Relaxed point defects in CaPtAl2 (Cmcm)

Each is one defect in a periodic cell, named by the atoms that it adds and removes. Nearby atoms may have rearranged, and its site needn't be the most stable one. Unless it was free, the lattice is the bulk crystal's, which may come from another functional.

One Al vacancy (Al23Ca12Pt12), relaxed in r2SCAN:
47
Lattice="0 10.5392 0 6.2861 -5.2696 -7.2364 -6.2861 5.2696 -7.2364" pbc="T T T"
Ca 0 0.685 -12.768
Pt 0 8.281 -12.658
Al 2.095 -1.708 -11.273
Al 0 3.475 -11.308
Al -2.095 8.831 -11.273
Al 2.082 1.703 -10.419
Al 0 7.042 -10.445
Al -2.082 12.243 -10.419
Pt 4.183 2.291 -9.052
Pt -2.08 7.573 -9.056
Pt 2.08 7.573 -9.056
Ca 0 9.942 -9.06
Pt -4.183 12.83 -9.052
Ca 4.238 -0.626 -9.018
Pt 0 2.293 -9.02
Ca -2.075 4.661 -9.047
Ca 2.075 4.661 -9.047
Ca -4.238 9.913 -9.018
Al 4.187 -3.492 -7.651
Al -4.187 7.048 -7.651
Al 2.097 1.72 -7.635
Al 0 7.018 -7.647
Al -2.097 12.259 -7.635
Al 2.094 -1.716 -6.834
Al -4.168 3.537 -6.818
Al 0 3.536 -6.813
Al 4.168 3.537 -6.818
Al -2.094 8.823 -6.834
Ca 0 0.603 -5.45
Pt 4.148 -2.332 -5.389
Ca 4.21 0.588 -5.414
Pt -2.091 2.978 -5.42
Pt 2.091 2.978 -5.42
Ca -2.096 5.884 -5.421
Ca 2.096 5.884 -5.421
Pt -4.148 8.207 -5.389
Pt 0 8.248 -5.418
Ca -4.21 11.127 -5.414
Al 2.099 -1.722 -4.027
Al 0 3.512 -4.018
Al -2.099 8.817 -4.027
Al 2.115 1.752 -3.203
Al 0 7.021 -3.2
Al -2.115 12.292 -3.203
Pt 0 2.248 -1.799
Ca 0 9.975 -1.85
Al 0 7.189 -0.431
